Relaxed point defects in FeCo8 (I4/mmm)

Each is one defect in a periodic cell, named by the atoms that it adds and removes. Nearby atoms may have rearranged, and its site needn't be the most stable one. Unless it was free, the lattice is the bulk crystal's, which may come from another functional.

Pt in place of one Fe atom (Co64Fe7Pt, net moment 137.4 μB), relaxed in r2SCAN:
72
Lattice="7.4824 0 -7.0456 0 -7.4824 -7.0456 -7.4824 0 -7.0456" pbc="T T T"
Co -2.518 -7.481 -17.613
Fe 0.004 -7.48 -17.609
Co 2.526 -7.48 -17.612
Co 0.003 -4.959 -17.612
Co -3.728 -6.257 -15.852
Co 3.735 -6.257 -15.851
Co -1.261 -6.216 -15.858
Co 1.268 -6.215 -15.857
Co -1.22 -3.749 -15.851
Co 1.227 -3.749 -15.852
Pt -7.478 -7.48 -14.09
Co -4.927 -7.481 -14.09
Co -2.5 -7.481 -14.09
Fe 0.003 -7.481 -14.09
Co 2.507 -7.48 -14.09
Co 4.935 -7.48 -14.09
Co -4.984 -4.986 -14.09
Co -2.459 -5.018 -14.09
Co 0.003 -4.977 -14.09
Co 2.466 -5.018 -14.09
Co -2.491 -2.493 -14.09
Co 0.004 -2.549 -14.09
Co -3.728 -6.257 -12.328
Co 3.735 -6.257 -12.329
Co -6.194 -6.195 -12.309
Co -1.261 -6.216 -12.323
Co 1.268 -6.216 -12.323
Co 6.201 -6.195 -12.31
Fe -3.738 -3.74 -12.335
Co -1.22 -3.749 -12.329
Co 1.227 -3.749 -12.329
Fe 3.745 -3.739 -12.334
Co -1.282 -1.283 -12.31
Co 1.289 -1.283 -12.31
Co -2.518 -7.481 -10.567
Fe 0.004 -7.48 -10.571
Co 2.525 -7.48 -10.568
Co -4.997 -4.999 -10.561
Co -2.478 -4.999 -10.574
Co 0.003 -4.959 -10.568
Co 2.485 -4.999 -10.574
Co 5.004 -4.999 -10.561
Co -4.998 -2.479 -10.574
Co -2.478 -2.48 -10.561
Co 0.003 -2.52 -10.567
Co 2.485 -2.48 -10.561
Co 5.004 -2.48 -10.573
Co -1.281 -6.195 -8.824
Co 1.289 -6.195 -8.825
Fe -3.738 -3.739 -8.8
Co -1.22 -3.729 -8.806
Co 1.226 -3.73 -8.806
Fe 3.744 -3.74 -8.8
Co -6.194 -1.283 -8.825
Co -1.262 -1.263 -8.812
Co 1.268 -1.263 -8.812
Co 6.201 -1.283 -8.824
Co -3.728 -1.222 -8.806
Co 3.735 -1.221 -8.806
Co -2.491 -4.985 -7.044
Co 0.003 -4.929 -7.044
Co -4.984 -2.493 -7.044
Co -2.459 -2.461 -7.044
Co 0.003 -2.502 -7.045
Co 2.466 -2.461 -7.044
Co -1.22 -3.729 -5.283
Co 1.226 -3.729 -5.283
Co -1.261 -1.263 -5.277
Co 1.268 -1.263 -5.277
Co -3.728 -1.222 -5.283
Co 3.735 -1.222 -5.283
Co 0.003 -2.519 -3.522

Pt in place of one Co atom (Co63Fe8Pt, net moment 138.2 μB), relaxed in r2SCAN:
72
Lattice="7.4824 0 -7.0456 0 -7.4824 -7.0456 -7.4824 0 -7.0456" pbc="T T T"
Co -0.003 -4.958 -17.609
Co -3.714 -6.283 -15.88
Co 3.742 -6.256 -15.858
Co -1.254 -6.216 -15.854
Co 1.273 -6.211 -15.858
Co 1.228 -3.742 -15.858
Co -1.208 -3.738 -15.85
Fe 0.006 -7.477 -14.09
Co 2.523 -7.462 -14.09
Co 4.96 -7.474 -14.09
Pt -4.985 -4.987 -14.089
Co -2.42 -5.008 -14.09
Co 0.023 -4.961 -14.09
Co 2.48 -5.003 -14.091
Co 4.995 -5.004 -14.09
Co -2.462 -2.463 -14.09
Co 0.01 -2.524 -14.09
Co 2.479 -2.49 -14.09
Fe -0.006 -0.008 -14.09
Co -3.714 -6.284 -12.3
Co 3.742 -6.256 -12.323
Co -6.248 -6.25 -12.284
Co -1.253 -6.216 -12.326
Co 1.273 -6.211 -12.322
Co 6.208 -6.213 -12.327
Fe -3.711 -3.713 -12.296
Co -1.207 -3.738 -12.33
Co 1.228 -3.742 -12.323
Fe 3.743 -3.741 -12.316
Co -1.262 -1.263 -12.333
Co 1.271 -1.277 -12.327
Co -5.007 -5.009 -10.566
Co -2.468 -5.008 -10.567
Co -0.002 -4.958 -10.571
Co 2.475 -5.009 -10.569
Co 5.014 -5.008 -10.568
Co -5.006 -2.469 -10.567
Co -2.462 -2.464 -10.562
Co -0.001 -2.514 -10.576
Co 2.476 -2.47 -10.568
Co 5.02 -2.464 -10.572
Co -2.513 -0.003 -10.576
Fe -0.004 -0.006 -10.561
Co 2.525 -0.004 -10.563
Co -1.274 -6.213 -8.807
Co 1.235 -6.249 -8.85
Fe -3.739 -3.741 -8.819
Co -1.226 -3.736 -8.81
Co 1.201 -3.716 -8.834
Fe 3.771 -3.713 -8.838
Co -6.212 -1.276 -8.807
Co -1.264 -1.265 -8.804
Co 1.268 -1.255 -8.808
Co 6.22 -1.263 -8.801
Co -3.735 -1.228 -8.81
Co 3.746 -1.21 -8.804
Co -0.043 -4.959 -7.044
Co -2.475 -2.477 -7.045
Co -0.008 -2.509 -7.044
Co 2.475 -2.421 -7.044
Co -4.958 -0.044 -7.044
Co -2.508 -0.009 -7.044
Co -1.227 -3.736 -5.279
Co 1.2 -3.716 -5.255
Co -1.264 -1.265 -5.285
Co 1.267 -1.255 -5.28
Co -3.735 -1.228 -5.279
Co 3.746 -1.209 -5.285
Co -0.002 -2.514 -3.513
Co -2.513 -0.003 -3.513
Fe -0.004 -0.005 -3.528
Co 2.526 -0.004 -3.526
